Relaxed structures from a DFT study of an adlayer of CH on Sc/Si-terminated ScSi(010) (axes c < a < b)

They can include metastable forms and reference structures, such as a clean host or a free molecule. Learned potentials proposed many of the starting structures, and made any amorphous part.

A slab (CHSc32Si32), relaxed in rev-vdW-DF2 with the first 32 atoms held:
66
Lattice="10.8048 0 0 -0.896 10.7675 0 0 0 22.5" pbc="T T F"
Sc 0.619 0.673 6
Sc 6.022 0.673 6
Sc 3.096 3.365 6
Sc 8.499 3.365 6
Sc 0.171 6.057 6
Sc 5.574 6.057 6
Sc 2.648 8.749 6
Sc 8.051 8.749 6
Si 3.321 0.673 6.562
Si 8.723 0.673 6.562
Si 0.395 3.365 6.562
Si 5.798 3.365 6.562
Si 2.873 6.057 6.562
Si 8.275 6.057 6.562
Si -0.053 8.749 6.562
Si 5.35 8.749 6.562
Si 4.559 2.019 8.182
Si 9.961 2.019 8.182
Si 1.634 4.711 8.182
Si 7.036 4.711 8.182
Si 4.111 7.403 8.182
Si 9.514 7.403 8.182
Si 1.186 10.095 8.182
Si 6.588 10.095 8.182
Sc 1.858 2.019 8.744
Sc 7.26 2.019 8.744
Sc 4.335 4.711 8.744
Sc 9.738 4.711 8.744
Sc 1.41 7.403 8.744
Sc 6.812 7.403 8.744
Sc 3.887 10.095 8.744
Sc 9.289 10.095 8.744
Sc 9.969 2.012 10.945
Sc 4.557 2.051 10.942
Sc 1.632 4.677 10.935
Sc 4.128 7.387 10.926
Sc 9.482 7.403 10.942
Sc 1.184 10.096 10.919
Sc 6.622 10.099 10.935
Sc 7.023 4.723 10.95
Si 1.87 2.009 11.521
Si 7.26 2.027 11.492
Si 4.323 4.715 11.525
Si 9.729 4.71 11.492
Si 1.366 7.366 11.454
Si 6.806 7.414 11.525
Si 3.92 10.141 11.454
Si 9.3 10.083 11.521
Si 2.691 8.709 12.87
Si 0.616 0.676 13.146
Si 6.024 0.688 13.147
Si 0.156 6.053 13.147
Si 3.096 3.344 13.194
Si 8.493 3.37 13.166
Si 5.562 6.068 13.202
Si 8.071 8.751 13.194
Sc 8.721 0.679 13.58
Sc 0.389 3.366 13.58
Sc 5.792 3.366 13.593
Sc 2.844 6.086 13.584
Sc 8.273 6.062 13.593
Sc 5.317 8.775 13.584
Sc 3.299 0.493 13.673
Sc 0.124 8.785 13.673
C 2.22 9.144 14.602
H 2.688 8.71 15.509

A slab (CHSc32Si32), relaxed in rev-vdW-DF2 with the first 32 atoms held:
66
Lattice="10.8048 0 0 -0.896 10.7675 0 0 0 22.5" pbc="T T F"
Sc 0.619 0.673 6
Sc 6.022 0.673 6
Sc 3.096 3.365 6
Sc 8.499 3.365 6
Sc 0.171 6.057 6
Sc 5.574 6.057 6
Sc 2.648 8.749 6
Sc 8.051 8.749 6
Si 3.321 0.673 6.562
Si 8.723 0.673 6.562
Si 0.395 3.365 6.562
Si 5.798 3.365 6.562
Si 2.873 6.057 6.562
Si 8.275 6.057 6.562
Si -0.053 8.749 6.562
Si 5.35 8.749 6.562
Si 4.559 2.019 8.182
Si 9.961 2.019 8.182
Si 1.634 4.711 8.182
Si 7.036 4.711 8.182
Si 4.111 7.403 8.182
Si 9.514 7.403 8.182
Si 1.186 10.095 8.182
Si 6.588 10.095 8.182
Sc 1.858 2.019 8.744
Sc 7.26 2.019 8.744
Sc 4.335 4.711 8.744
Sc 9.738 4.711 8.744
Sc 1.41 7.403 8.744
Sc 6.812 7.403 8.744
Sc 3.887 10.095 8.744
Sc 9.289 10.095 8.744
Sc 4.569 2.012 10.924
Sc 4.101 7.41 10.924
Sc 1.194 10.085 10.924
Sc 6.58 10.104 10.924
Sc 9.947 2.038 10.977
Sc 1.613 4.723 10.977
Sc 7.057 4.699 10.977
Sc 9.527 7.382 10.977
Si 1.868 2.009 11.501
Si 7.258 2.017 11.488
Si 4.335 4.71 11.482
Si 9.737 4.71 11.463
Si 1.412 7.404 11.487
Si 6.801 7.412 11.501
Si 3.887 10.094 11.482
Si 9.289 10.094 11.482
Si 0.63 0.619 13.144
Si 6.023 0.674 13.132
Si 3.15 3.358 13.144
Si 5.519 6.063 13.144
Si 2.647 8.747 13.133
Si 8.04 8.802 13.144
Si 8.579 3.453 13.377
Si 0.089 5.967 13.378
Sc 3.334 0.66 13.57
Sc 8.719 0.727 13.572
Sc 0.479 3.287 13.618
Sc 5.851 3.366 13.572
Sc 2.817 6.056 13.572
Sc 8.19 6.134 13.618
Sc -0.049 8.694 13.572
Sc 5.336 8.761 13.57
C 9.736 4.71 14.388
H 9.736 4.71 15.499

A slab (CHSc32Si32), relaxed in rev-vdW-DF2 with the first 32 atoms held:
66
Lattice="10.8048 0 0 -0.896 10.7675 0 0 0 22.5" pbc="T T F"
Sc 0.619 0.673 6
Sc 6.022 0.673 6
Sc 3.096 3.365 6
Sc 8.499 3.365 6
Sc 0.171 6.057 6
Sc 5.574 6.057 6
Sc 2.648 8.749 6
Sc 8.051 8.749 6
Si 3.321 0.673 6.562
Si 8.723 0.673 6.562
Si 0.395 3.365 6.562
Si 5.798 3.365 6.562
Si 2.873 6.057 6.562
Si 8.275 6.057 6.562
Si -0.053 8.749 6.562
Si 5.35 8.749 6.562
Si 4.559 2.019 8.182
Si 9.961 2.019 8.182
Si 1.634 4.711 8.182
Si 7.036 4.711 8.182
Si 4.111 7.403 8.182
Si 9.514 7.403 8.182
Si 1.186 10.095 8.182
Si 6.588 10.095 8.182
Sc 1.858 2.019 8.744
Sc 7.26 2.019 8.744
Sc 4.335 4.711 8.744
Sc 9.738 4.711 8.744
Sc 1.41 7.403 8.744
Sc 6.812 7.403 8.744
Sc 3.887 10.095 8.744
Sc 9.289 10.095 8.744
Sc 4.558 1.986 10.935
Sc 9.948 2.031 10.95
Sc 1.603 4.711 10.942
Sc 7.053 4.696 10.926
Sc 4.109 7.405 10.919
Sc 9.547 7.407 10.936
Sc 1.193 10.088 10.944
Sc 6.586 10.126 10.942
Si 1.85 2.019 11.492
Si 7.249 2.023 11.524
Si 4.293 4.676 11.456
Si 9.732 4.722 11.524
Si 1.42 7.392 11.52
Si 6.843 7.448 11.456
Si 3.899 10.086 11.52
Si 9.289 10.103 11.492
Si 5.619 6.016 12.875
Si 3.082 3.361 13.147
Si 2.644 8.753 13.143
Si 8.054 8.764 13.147
Si 0.613 0.679 13.166
Si 6.021 0.652 13.194
Si 8.488 3.375 13.202
Si 0.192 6.059 13.194
Sc 3.314 0.674 13.579
Sc 8.717 0.675 13.592
Sc 0.393 3.371 13.592
Sc 5.77 3.391 13.584
Sc 8.246 6.082 13.584
Sc -0.054 8.755 13.579
Sc 3.047 6.095 13.673
Sc 5.326 8.571 13.673
C 5.136 6.46 14.601
H 5.598 6.033 15.515

A slab (CHSc32Si32), relaxed in rev-vdW-DF2 with the first 32 atoms held:
66
Lattice="10.8048 0 0 -0.896 10.7675 0 0 0 22.5" pbc="T T F"
Sc 0.619 0.673 6
Sc 6.022 0.673 6
Sc 3.096 3.365 6
Sc 8.499 3.365 6
Sc 0.171 6.057 6
Sc 5.574 6.057 6
Sc 2.648 8.749 6
Sc 8.051 8.749 6
Si 3.321 0.673 6.562
Si 8.723 0.673 6.562
Si 0.395 3.365 6.562
Si 5.798 3.365 6.562
Si 2.873 6.057 6.562
Si 8.275 6.057 6.562
Si -0.053 8.749 6.562
Si 5.35 8.749 6.562
Si 4.559 2.019 8.182
Si 9.961 2.019 8.182
Si 1.634 4.711 8.182
Si 7.036 4.711 8.182
Si 4.111 7.403 8.182
Si 9.514 7.403 8.182
Si 1.186 10.095 8.182
Si 6.588 10.095 8.182
Sc 1.858 2.019 8.744
Sc 7.26 2.019 8.744
Sc 4.335 4.711 8.744
Sc 9.738 4.711 8.744
Sc 1.41 7.403 8.744
Sc 6.812 7.403 8.744
Sc 3.887 10.095 8.744
Sc 9.289 10.095 8.744
Sc 9.96 1.985 10.936
Sc 1.651 4.696 10.926
Sc 7.004 4.711 10.942
Sc 4.144 7.407 10.936
Sc 9.512 7.404 10.919
Sc 1.183 10.126 10.942
Sc 6.596 10.088 10.944
Sc 4.546 2.031 10.95
Si 1.846 2.024 11.524
Si 7.252 2.019 11.491
Si 4.329 4.723 11.524
Si 9.695 4.676 11.455
Si 1.441 7.449 11.455
Si 6.822 7.391 11.52
Si 3.887 10.103 11.491
Si 9.302 10.086 11.52
Si 0.215 6.016 12.873
Si 8.483 3.361 13.147
Si 2.651 8.764 13.147
Si 8.047 8.752 13.143
Si 0.619 0.652 13.194
Si 6.015 0.679 13.166
Si 3.085 3.376 13.202
Si 5.594 6.059 13.194
Sc 3.315 0.675 13.592
Sc 8.716 0.674 13.579
Sc 0.367 3.393 13.584
Sc 5.795 3.371 13.592
Sc 2.842 6.083 13.584
Sc 5.348 8.755 13.579
Sc 8.45 6.095 13.674
Sc -0.076 8.571 13.674
C -0.263 6.457 14.601
H 0.203 6.028 15.512

A slab (C4H4Sc32Si32), relaxed in rev-vdW-DF2 with the first 32 atoms held:
72
Lattice="10.8048 0 0 -0.896 10.7675 0 0 0 22.5" pbc="T T F"
Sc 0.619 0.673 6
Sc 6.022 0.673 6
Sc 3.096 3.365 6
Sc 8.499 3.365 6
Sc 0.171 6.057 6
Sc 5.574 6.057 6
Sc 2.648 8.749 6
Sc 8.051 8.749 6
Si 3.321 0.673 6.562
Si 8.723 0.673 6.562
Si 0.395 3.365 6.562
Si 5.798 3.365 6.562
Si 2.873 6.057 6.562
Si 8.275 6.057 6.562
Si -0.053 8.749 6.562
Si 5.35 8.749 6.562
Si 4.559 2.019 8.182
Si 9.961 2.019 8.182
Si 1.634 4.711 8.182
Si 7.036 4.711 8.182
Si 4.111 7.403 8.182
Si 9.514 7.403 8.182
Si 1.186 10.095 8.182
Si 6.588 10.095 8.182
Sc 1.858 2.019 8.744
Sc 7.26 2.019 8.744
Sc 4.335 4.711 8.744
Sc 9.738 4.711 8.744
Sc 1.41 7.403 8.744
Sc 6.812 7.403 8.744
Sc 3.887 10.095 8.744
Sc 9.289 10.095 8.744
Sc 4.557 2.021 10.927
Sc 9.97 2.011 10.928
Sc 1.631 4.713 10.927
Sc 7.045 4.702 10.928
Sc 4.12 7.394 10.928
Sc 9.511 7.405 10.927
Sc 1.195 10.086 10.928
Sc 6.586 10.097 10.927
Si 7.223 1.997 11.491
Si 1.877 2.058 11.491
Si 4.298 4.688 11.491
Si 9.756 4.75 11.491
Si 1.372 7.38 11.491
Si 6.831 7.442 11.491
Si 3.906 10.134 11.491
Si 9.252 10.072 11.491
Si 0.658 0.637 12.958
Si 8.538 3.329 12.958
Si 5.612 6.021 12.958
Si 2.687 8.713 12.958
Si 6.04 0.656 13.181
Si 3.115 3.348 13.181
Si 0.189 6.04 13.182
Si 8.069 8.732 13.181
Sc 3.296 0.539 13.692
Sc 8.854 0.708 13.692
Sc 0.371 3.231 13.691
Sc 5.929 3.4 13.692
Sc 8.251 5.923 13.692
Sc 3.003 6.091 13.692
Sc 5.325 8.615 13.692
Sc 0.078 8.784 13.692
C 0.025 1.22 14.622
C 7.904 3.911 14.622
C 4.979 6.603 14.622
C 2.054 9.296 14.622
H 0.458 0.823 15.56
H 8.338 3.515 15.56
H 5.412 6.205 15.56
H 2.486 8.897 15.56

A slab (C4H4Sc32Si32), relaxed in rev-vdW-DF2 with the first 32 atoms held:
72
Lattice="10.8048 0 0 -0.896 10.7675 0 0 0 22.5" pbc="T T F"
Sc 0.619 0.673 6
Sc 6.022 0.673 6
Sc 3.096 3.365 6
Sc 8.499 3.365 6
Sc 0.171 6.057 6
Sc 5.574 6.057 6
Sc 2.648 8.749 6
Sc 8.051 8.749 6
Si 3.321 0.673 6.562
Si 8.723 0.673 6.562
Si 0.395 3.365 6.562
Si 5.798 3.365 6.562
Si 2.873 6.057 6.562
Si 8.275 6.057 6.562
Si -0.053 8.749 6.562
Si 5.35 8.749 6.562
Si 4.559 2.019 8.182
Si 9.961 2.019 8.182
Si 1.634 4.711 8.182
Si 7.036 4.711 8.182
Si 4.111 7.403 8.182
Si 9.514 7.403 8.182
Si 1.186 10.095 8.182
Si 6.588 10.095 8.182
Sc 1.858 2.019 8.744
Sc 7.26 2.019 8.744
Sc 4.335 4.711 8.744
Sc 9.738 4.711 8.744
Sc 1.41 7.403 8.744
Sc 6.812 7.403 8.744
Sc 3.887 10.095 8.744
Sc 9.289 10.095 8.744
Sc 4.54 2.018 10.928
Sc 9.981 2.019 10.908
Sc 1.663 4.704 10.944
Sc 6.996 4.715 10.947
Sc 4.124 7.378 10.937
Sc 9.517 7.42 10.929
Sc 1.182 10.13 10.924
Sc 6.603 10.061 10.919
Si 7.267 2.014 11.428
Si 1.852 2.026 11.534
Si 4.335 4.712 11.547
Si 9.727 4.707 11.453
Si 1.43 7.449 11.475
Si 6.782 7.383 11.537
Si 3.853 10.064 11.463
Si 9.306 10.136 11.498
Si 6.07 0.632 12.916
Si 0.225 6.003 12.943
Si 8.429 3.386 12.97
Si 8.1 8.752 12.995
Si 0.666 0.643 13.148
Si 3.051 3.384 13.172
Si 5.583 6.036 13.237
Si 2.669 8.745 13.154
Sc 2.854 6.074 13.622
Sc 3.473 0.718 13.695
Sc 5.745 3.195 13.688
Sc 0.222 3.303 13.689
Sc 8.437 6.085 13.679
Sc -0.053 8.598 13.694
Sc 5.485 8.827 13.722
Sc 8.732 0.705 13.806
C 5.471 1.127 14.606
C 9.027 2.845 14.632
C -0.331 6.562 14.623
C 7.463 9.36 14.635
H 5.983 0.774 15.52
H 8.589 3.256 15.562
H 0.046 6.096 15.555
H 7.883 8.961 15.578

A slab (C4H4Sc32Si32), relaxed in rev-vdW-DF2 with the first 32 atoms held:
72
Lattice="10.8048 0 0 -0.896 10.7675 0 0 0 22.5" pbc="T T F"
Sc 0.619 0.673 6
Sc 6.022 0.673 6
Sc 3.096 3.365 6
Sc 8.499 3.365 6
Sc 0.171 6.057 6
Sc 5.574 6.057 6
Sc 2.648 8.749 6
Sc 8.051 8.749 6
Si 3.321 0.673 6.562
Si 8.723 0.673 6.562
Si 0.395 3.365 6.562
Si 5.798 3.365 6.562
Si 2.873 6.057 6.562
Si 8.275 6.057 6.562
Si -0.053 8.749 6.562
Si 5.35 8.749 6.562
Si 4.559 2.019 8.182
Si 9.961 2.019 8.182
Si 1.634 4.711 8.182
Si 7.036 4.711 8.182
Si 4.111 7.403 8.182
Si 9.514 7.403 8.182
Si 1.186 10.095 8.182
Si 6.588 10.095 8.182
Sc 1.858 2.019 8.744
Sc 7.26 2.019 8.744
Sc 4.335 4.711 8.744
Sc 9.738 4.711 8.744
Sc 1.41 7.403 8.744
Sc 6.812 7.403 8.744
Sc 3.887 10.095 8.744
Sc 9.289 10.095 8.744
Sc 4.586 1.994 10.925
Sc 9.935 2.043 10.925
Sc 1.595 4.747 10.941
Sc 7.076 4.675 10.941
Sc 4.084 7.427 10.925
Sc 9.54 7.378 10.925
Sc 1.225 10.058 10.941
Sc 6.549 10.131 10.941
Si 1.858 2.019 11.422
Si 4.335 4.711 11.422
Si 6.812 7.403 11.422
Si 9.289 10.095 11.422
Si 7.26 2.019 11.57
Si 9.738 4.711 11.57
Si 1.41 7.403 11.57
Si 3.887 10.095 11.57
Si 0.688 0.61 12.923
Si 3.028 3.428 12.923
Si 5.642 5.994 12.923
Si 7.983 8.811 12.923
Si 6.059 0.638 13.199
Si 8.461 3.399 13.199
Si 0.209 6.022 13.199
Si 2.611 8.783 13.199
Sc 8.908 0.71 13.697
Sc 3.342 0.861 13.697
Sc 0.374 3.178 13.697
Sc 5.613 3.328 13.697
Sc 3.058 6.094 13.697
Sc 8.296 6.244 13.697
Sc 5.328 8.561 13.697
Sc -0.238 8.712 13.697
C 0.144 1.111 14.615
C 3.572 2.927 14.615
C 5.098 6.495 14.615
C 8.527 8.311 14.614
H 0.602 0.689 15.53
H 3.114 3.348 15.531
H 5.556 6.073 15.531
H 8.068 8.733 15.53

A slab (C4H4Sc32Si32), relaxed in rev-vdW-DF2 with the first 32 atoms held:
72
Lattice="10.8048 0 0 -0.896 10.7675 0 0 0 22.5" pbc="T T F"
Sc 0.619 0.673 6
Sc 6.022 0.673 6
Sc 3.096 3.365 6
Sc 8.499 3.365 6
Sc 0.171 6.057 6
Sc 5.574 6.057 6
Sc 2.648 8.749 6
Sc 8.051 8.749 6
Si 3.321 0.673 6.562
Si 8.723 0.673 6.562
Si 0.395 3.365 6.562
Si 5.798 3.365 6.562
Si 2.873 6.057 6.562
Si 8.275 6.057 6.562
Si -0.053 8.749 6.562
Si 5.35 8.749 6.562
Si 4.559 2.019 8.182
Si 9.961 2.019 8.182
Si 1.634 4.711 8.182
Si 7.036 4.711 8.182
Si 4.111 7.403 8.182
Si 9.514 7.403 8.182
Si 1.186 10.095 8.182
Si 6.588 10.095 8.182
Sc 1.858 2.019 8.744
Sc 7.26 2.019 8.744
Sc 4.335 4.711 8.744
Sc 9.738 4.711 8.744
Sc 1.41 7.403 8.744
Sc 6.812 7.403 8.744
Sc 3.887 10.095 8.744
Sc 9.289 10.095 8.744
Sc 9.934 2.045 10.89
Sc 7.064 4.686 10.89
Sc 4.543 1.962 10.997
Sc 1.65 4.768 10.997
Sc 4.129 7.387 10.989
Sc 9.569 7.424 10.997
Sc 1.169 10.111 10.989
Sc 6.532 10.074 10.997
Si 1.442 7.438 11.387
Si 3.855 10.06 11.387
Si 7.223 1.978 11.457
Si 1.814 2.06 11.514
Si 4.378 4.67 11.514
Si 9.775 4.752 11.456
Si 6.857 7.363 11.514
Si 9.245 10.135 11.514
Si 8.499 3.365 12.923
Si 0.505 0.778 13.158
Si 3.096 3.365 13.159
Si 5.687 5.952 13.158
Si 2.648 8.749 13.248
Si 8.051 8.749 13.159
Si 5.81 0.444 13.308
Si 0.382 6.287 13.308
Sc 3.172 0.713 13.623
Sc 3.02 6.018 13.623
Sc 5.401 8.605 13.623
Sc -0.105 8.894 13.623
Sc 8.522 0.75 13.674
Sc 5.89 3.172 13.674
Sc 0.302 3.559 13.673
Sc 8.476 5.981 13.673
C 1.55 7.557 14.318
C 3.746 9.942 14.318
C 6.694 1.403 14.689
C 10.305 5.325 14.689
H 1.544 7.548 15.429
H 3.753 9.949 15.429
H 6.436 1.13 15.729
H -0.251 5.608 15.729

A slab (C6H6Sc32Si32), relaxed in rev-vdW-DF2 with the first 32 atoms held:
76
Lattice="10.8048 0 0 -0.896 10.7675 0 0 0 22.5" pbc="T T F"
Sc 0.619 0.673 6
Sc 6.022 0.673 6
Sc 3.096 3.365 6
Sc 8.499 3.365 6
Sc 0.171 6.057 6
Sc 5.574 6.057 6
Sc 2.648 8.749 6
Sc 8.051 8.749 6
Si 3.321 0.673 6.562
Si 8.723 0.673 6.562
Si 0.395 3.365 6.562
Si 5.798 3.365 6.562
Si 2.873 6.057 6.562
Si 8.275 6.057 6.562
Si -0.053 8.749 6.562
Si 5.35 8.749 6.562
Si 4.559 2.019 8.182
Si 9.961 2.019 8.182
Si 1.634 4.711 8.182
Si 7.036 4.711 8.182
Si 4.111 7.403 8.182
Si 9.514 7.403 8.182
Si 1.186 10.095 8.182
Si 6.588 10.095 8.182
Sc 1.858 2.019 8.744
Sc 7.26 2.019 8.744
Sc 4.335 4.711 8.744
Sc 9.738 4.711 8.744
Sc 1.41 7.403 8.744
Sc 6.812 7.403 8.744
Sc 3.887 10.095 8.744
Sc 9.289 10.095 8.744
Sc 4.552 2.026 10.89
Sc 9.955 1.996 10.925
Sc 1.627 4.718 10.922
Sc 7.045 4.705 10.928
Sc 4.133 7.412 10.926
Sc 1.192 10.086 10.926
Sc 6.585 10.096 10.924
Sc 9.511 7.404 10.961
Si 1.865 2.026 11.44
Si 4.331 4.705 11.442
Si 7.221 2.002 11.48
Si 9.75 4.714 11.497
Si 1.407 7.39 11.497
Si 6.827 7.44 11.515
Si 3.9 10.136 11.481
Si 9.251 10.075 11.514
Si 0.672 0.682 12.964
Si 8.51 3.319 12.982
Si 3.084 3.378 12.974
Si 5.569 6.004 12.973
Si 2.693 8.743 12.982
Si 6.076 0.624 13.111
Si 0.123 6.101 13.08
Si 8.061 8.738 13.212
Sc 8.867 0.721 13.727
Sc 8.183 5.907 13.717
Sc 5.311 8.603 13.727
Sc 0.088 8.855 13.715
Sc 3.37 0.688 13.81
Sc 5.789 3.314 13.812
Sc 0.419 3.361 13.811
Sc 2.874 6.033 13.814
C 0.031 1.234 14.621
C 3.713 2.8 14.611
C 7.846 3.88 14.627
C 4.96 6.603 14.625
C 2.08 9.36 14.626
C 0.839 5.439 14.655
H 3.266 3.203 15.539
H 0.521 0.888 15.551
H 8.315 3.539 15.569
H 0.436 5.798 15.622
H 5.34 6.15 15.56
H 2.454 8.917 15.569

A slab (C6H6Sc32Si32), relaxed in rev-vdW-DF2 with the first 32 atoms held:
76
Lattice="10.8048 0 0 -0.896 10.7675 0 0 0 22.5" pbc="T T F"
Sc 0.619 0.673 6
Sc 6.022 0.673 6
Sc 3.096 3.365 6
Sc 8.499 3.365 6
Sc 0.171 6.057 6
Sc 5.574 6.057 6
Sc 2.648 8.749 6
Sc 8.051 8.749 6
Si 3.321 0.673 6.562
Si 8.723 0.673 6.562
Si 0.395 3.365 6.562
Si 5.798 3.365 6.562
Si 2.873 6.057 6.562
Si 8.275 6.057 6.562
Si -0.053 8.749 6.562
Si 5.35 8.749 6.562
Si 4.559 2.019 8.182
Si 9.961 2.019 8.182
Si 1.634 4.711 8.182
Si 7.036 4.711 8.182
Si 4.111 7.403 8.182
Si 9.514 7.403 8.182
Si 1.186 10.095 8.182
Si 6.588 10.095 8.182
Sc 1.858 2.019 8.744
Sc 7.26 2.019 8.744
Sc 4.335 4.711 8.744
Sc 9.738 4.711 8.744
Sc 1.41 7.403 8.744
Sc 6.812 7.403 8.744
Sc 3.887 10.095 8.744
Sc 9.289 10.095 8.744
Sc 1.571 4.758 10.88
Sc 9.564 7.389 10.898
Sc 4.573 1.986 11.004
Sc 9.899 2.036 10.98
Sc 7.051 4.64 10.981
Sc 4.108 7.456 10.952
Sc 1.244 10.091 10.969
Sc 6.547 10.139 11.028
Si 1.812 1.995 11.445
Si 4.318 4.721 11.405
Si 6.83 7.381 11.432
Si 7.264 2.025 11.49
Si 9.714 4.675 11.499
Si 1.469 7.437 11.474
Si 3.877 10.087 11.463
Si 9.338 10.108 11.468
Si 2.958 3.487 12.878
Si 5.599 5.996 12.915
Si 0.17 6.108 12.894
Si 8.055 8.731 12.914
Si 0.602 0.687 13.121
Si 6 0.655 13.334
Si 2.766 8.956 13.385
Si 8.281 3.219 13.481
Sc 8.764 0.551 13.691
Sc 0.374 3.524 13.747
Sc 8.339 6.128 13.677
Sc -0.117 8.692 13.686
Sc 3.267 0.922 13.772
Sc 5.486 3.417 13.822
Sc 2.882 6.139 13.82
Sc 5.411 8.525 13.791
C 7.095 1.887 14.4
C 4.001 10.196 14.376
C 3.347 2.985 14.614
C 0.721 5.594 14.582
C 5.043 6.367 14.626
C 8.628 8.241 14.6
H 7.082 1.849 15.512
H 2.978 3.542 15.496
H 0.289 6.009 15.513
H 5.558 5.99 15.533
H 8.165 8.581 15.549
H 3.976 10.207 15.488

A slab (C6H6Sc32Si32), relaxed in rev-vdW-DF2 with the first 32 atoms held:
76
Lattice="10.8048 0 0 -0.896 10.7675 0 0 0 22.5" pbc="T T F"
Sc 0.619 0.673 6
Sc 6.022 0.673 6
Sc 3.096 3.365 6
Sc 8.499 3.365 6
Sc 0.171 6.057 6
Sc 5.574 6.057 6
Sc 2.648 8.749 6
Sc 8.051 8.749 6
Si 3.321 0.673 6.562
Si 8.723 0.673 6.562
Si 0.395 3.365 6.562
Si 5.798 3.365 6.562
Si 2.873 6.057 6.562
Si 8.275 6.057 6.562
Si -0.053 8.749 6.562
Si 5.35 8.749 6.562
Si 4.559 2.019 8.182
Si 9.961 2.019 8.182
Si 1.634 4.711 8.182
Si 7.036 4.711 8.182
Si 4.111 7.403 8.182
Si 9.514 7.403 8.182
Si 1.186 10.095 8.182
Si 6.588 10.095 8.182
Sc 1.858 2.019 8.744
Sc 7.26 2.019 8.744
Sc 4.335 4.711 8.744
Sc 9.738 4.711 8.744
Sc 1.41 7.403 8.744
Sc 6.812 7.403 8.744
Sc 3.887 10.095 8.744
Sc 9.289 10.095 8.744
Sc 9.942 2.081 10.911
Sc 7.075 4.645 10.902
Sc 4.549 1.937 10.974
Sc 1.617 4.771 11.007
Sc 4.107 7.375 10.994
Sc 9.587 7.445 10.982
Sc 1.204 10.09 11.005
Sc 6.525 10.085 10.963
Si 1.443 7.432 11.399
Si 6.841 7.358 11.43
Si 3.883 10.063 11.424
Si 1.833 2.045 11.504
Si 7.245 1.978 11.451
Si 4.324 4.642 11.467
Si 9.761 4.799 11.486
Si 9.291 10.163 11.458
Si 8.493 3.373 12.911
Si 5.746 5.873 12.919
Si 7.994 8.812 12.889
Si 0.526 0.76 13.146
Si 3.087 3.349 13.146
Si 5.842 0.368 13.345
Si 0.407 6.275 13.33
Si 2.641 8.707 13.276
Sc 3.211 0.677 13.641
Sc 8.562 0.794 13.704
Sc 5.925 3.173 13.713
Sc 0.328 3.516 13.674
Sc 3.165 6.026 13.787
Sc 8.464 6.211 13.847
Sc 5.442 8.428 13.802
Sc -0.259 8.852 13.77
C 1.526 7.529 14.332
C 3.769 9.885 14.348
C 7.886 2.794 14.584
C 10.311 5.232 14.634
C 5.244 6.294 14.643
C 8.439 8.402 14.618
H 1.544 7.51 15.443
H 8.415 3.03 15.524
H 7.939 8.779 15.533
H 3.744 9.893 15.46
H 5.738 5.902 15.551
H 10.277 5.662 15.657

A slab (C6H6Sc32Si32), relaxed in rev-vdW-DF2 with the first 32 atoms held:
76
Lattice="10.8048 0 0 -0.896 10.7675 0 0 0 22.5" pbc="T T F"
Sc 0.619 0.673 6
Sc 6.022 0.673 6
Sc 3.096 3.365 6
Sc 8.499 3.365 6
Sc 0.171 6.057 6
Sc 5.574 6.057 6
Sc 2.648 8.749 6
Sc 8.051 8.749 6
Si 3.321 0.673 6.562
Si 8.723 0.673 6.562
Si 0.395 3.365 6.562
Si 5.798 3.365 6.562
Si 2.873 6.057 6.562
Si 8.275 6.057 6.562
Si -0.053 8.749 6.562
Si 5.35 8.749 6.562
Si 4.559 2.019 8.182
Si 9.961 2.019 8.182
Si 1.634 4.711 8.182
Si 7.036 4.711 8.182
Si 4.111 7.403 8.182
Si 9.514 7.403 8.182
Si 1.186 10.095 8.182
Si 6.588 10.095 8.182
Sc 1.858 2.019 8.744
Sc 7.26 2.019 8.744
Sc 4.335 4.711 8.744
Sc 9.738 4.711 8.744
Sc 1.41 7.403 8.744
Sc 6.812 7.403 8.744
Sc 3.887 10.095 8.744
Sc 9.289 10.095 8.744
Sc 4.556 2.022 10.933
Sc 9.963 2.017 10.906
Sc 1.653 4.693 10.916
Sc 7.026 4.72 10.94
Sc 4.114 7.401 10.906
Sc 9.511 7.405 10.934
Sc 1.175 10.103 10.94
Sc 6.607 10.077 10.916
Si 1.821 2.013 11.51
Si 7.272 2.021 11.459
Si 4.338 4.748 11.51
Si 9.737 4.698 11.459
Si 1.422 7.404 11.459
Si 6.776 7.397 11.511
Si 3.886 10.083 11.46
Si 9.292 10.132 11.511
Si 6.089 0.611 12.97
Si 3.096 3.366 13.002
Si 8.481 3.381 13.011
Si 0.239 5.994 12.969
Si 8.05 8.749 13.004
Si 2.631 8.764 13.011
Si 0.658 0.637 13.15
Si 5.612 6.022 13.15
Sc 3.466 0.716 13.687
Sc 5.767 3.216 13.687
Sc 8.422 6.099 13.687
Sc -0.083 8.599 13.687
Sc 8.745 0.682 13.838
Sc 0.389 3.342 13.837
Sc 2.895 6.065 13.837
Sc 5.342 8.726 13.838
C 5.43 1.217 14.608
C 2.456 3.954 14.641
C -0.418 6.6 14.608
C 7.409 9.34 14.641
C 9.104 2.81 14.653
C 3.252 8.191 14.653
H 5.86 0.82 15.546
H 0.013 6.201 15.545
H 8.674 3.206 15.592
H 2.873 3.571 15.592
H 2.821 8.586 15.592
H 7.824 8.957 15.593
